Relaxed crystal structures

ScB (I41/amd), relaxed in r2SCAN:
{"group": "I4_1/amd", "origin": 2, "cell": {"a": 3.169, "c": 23.4}, "sites": [["Sc", "8e", 0, 0.25, 0.0629], ["B", "8e", 0, 0.25, 0.2356]]}

ScB (Cmcm), relaxed in r2SCAN:
{"group": "Cmcm", "cell": {"a": 3.563, "b": 9.433, "c": 3.196}, "sites": [["Sc", "4c", 0, 0.1364, 0.25], ["B", "4c", 0, 0.4529, 0.25]]}

ScB (P-6m2), relaxed in r2SCAN:
{"group": "P-6m2", "cell": {"a": 3.17, "c": 124.465}, "sites": [["Sc", "1a", 0, 0, 0], ["Sc", "2g", 0, 0, 0.0282], ["Sc", "2g", 0, 0, 0.0565], ["Sc", "2g", 0, 0, 0.0847], ["Sc", "2g", 0, 0, 0.113], ["Sc", "2g", 0, 0, 0.1412], ["Sc", "2g", 0, 0, 0.1695], ["Sc", "2g", 0, 0, 0.1977], ["Sc", "2g", 0, 0, 0.226], ["Sc", "2g", 0, 0, 0.2542], ["Sc", "2g", 0, 0, 0.2822], ["Sc", "2h", "1/3", "2/3", 0.3048], ["Sc", "2g", 0, 0, 0.3263], ["Sc", "2h", "1/3", "2/3", 0.348], ["Sc", "2g", 0, 0, 0.3696], ["Sc", "2h", "1/3", "2/3", 0.3914], ["Sc", "2g", 0, 0, 0.4131], ["Sc", "2h", "1/3", "2/3", 0.4349], ["Sc", "2g", 0, 0, 0.4566], ["Sc", "2h", "1/3", "2/3", 0.4783], ["Sc", "1b", 0, 0, 0.5], ["B", "2h", "1/3", "2/3", 0.0141], ["B", "2i", "2/3", "1/3", 0.0141], ["B", "2h", "1/3", "2/3", 0.0424], ["B", "2i", "2/3", "1/3", 0.0424], ["B", "2h", "1/3", "2/3", 0.0706], ["B", "2i", "2/3", "1/3", 0.0706], ["B", "2h", "1/3", "2/3", 0.0989], ["B", "2i", "2/3", "1/3", 0.0989], ["B", "2h", "1/3", "2/3", 0.1271], ["B", "2i", "2/3", "1/3", 0.1271], ["B", "2h", "1/3", "2/3", 0.1553], ["B", "2i", "2/3", "1/3", 0.1553], ["B", "2h", "1/3", "2/3", 0.1836], ["B", "2i", "2/3", "1/3", 0.1836], ["B", "2h", "1/3", "2/3", 0.2118], ["B", "2i", "2/3", "1/3", 0.2118], ["B", "2h", "1/3", "2/3", 0.2401], ["B", "2i", "2/3", "1/3", 0.2401], ["B", "2h", "1/3", "2/3", 0.2685], ["B", "2i", "2/3", "1/3", 0.2684]]}

ScB (Pnma), relaxed in r2SCAN:
{"group": "Pnma", "cell": {"a": 6.582, "b": 3.21, "c": 5.107}, "sites": [["Sc", "4c", 0.1837, 0.25, 0.1396], ["B", "4c", 0.0299, 0.25, 0.5757]]}

ScB (P3m1), relaxed in r2SCAN:
{"group": "P3m1", "cell": {"a": 3.209, "c": 9.558}, "sites": [["Sc", "1a", 0, 0, 0], ["Sc", "1a", 0, 0, 0.364], ["Sc", "1b", "1/3", "2/3", 0.6873], ["B", "1b", "1/3", "2/3", 0.1751], ["B", "1c", "2/3", "1/3", 0.1751], ["B", "1c", "2/3", "1/3", 0.5302]]}

Sc2B (P-3m1), relaxed in r2SCAN:
{"group": "P-3m1", "cell": {"a": 3.561, "c": 5.864}, "sites": [["Sc", "2d", "1/3", "2/3", 0.2054], ["B", "1a", 0, 0, 0]]}

ScB (Pmmm), relaxed in r2SCAN:
{"group": "Pmmm", "cell": {"a": 7.022, "b": 3.173, "c": 9.796}, "sites": [["Sc", "1c", 0, 0, 0.5], ["Sc", "1d", 0.5, 0, 0.5], ["Sc", "2i", 0.2338, 0, 0], ["Sc", "2r", 0, 0.5, 0.2255], ["Sc", "2t", 0.5, 0.5, 0.2224], ["B", "4w", 0.2517, 0, 0.3175], ["B", "4x", 0.2511, 0.5, 0.4071]]}

ScB (P-6m2), relaxed in r2SCAN:
{"group": "P-6m2", "cell": {"a": 3.167, "c": 12.558}, "sites": [["Sc", "1a", 0, 0, 0], ["Sc", "2g", 0, 0, 0.2776], ["Sc", "1d", "1/3", "2/3", 0.5], ["B", "2h", "1/3", "2/3", 0.1418], ["B", "2i", "2/3", "1/3", 0.1405]]}

ScB (R-3m), relaxed in r2SCAN:
{"group": "R-3m", "cell": {"a": 3.169, "c": 56.313}, "sites": [["Sc", "6c", 0, 0, 0.0311], ["Sc", "6c", 0, 0, 0.0931], ["Sc", "6c", 0, 0, 0.1902], ["B", "6c", 0, 0, 0.3333], ["B", "6c", 0, 0, 0.3959], ["B", "6c", 0, 0, 0.2705]]}

ScB (R-3m), relaxed in r2SCAN:
{"group": "R-3m", "cell": {"a": 3.166, "c": 37.835}, "sites": [["Sc", "3a", 0, 0, 0], ["Sc", "6c", 0, 0, 0.0921], ["Sc", "3b", 0, 0, 0.5], ["B", "6c", 0, 0, 0.3804], ["B", "6c", 0, 0, 0.2867]]}

ScB (R-3m), relaxed in PBEsol:
{"group": "R-3m", "cell": {"a": 3.144, "c": 18.848}, "sites": [["Sc", "6c", 0, 0, 0.4094], ["B", "6c", 0, 0, 0.1676]]}
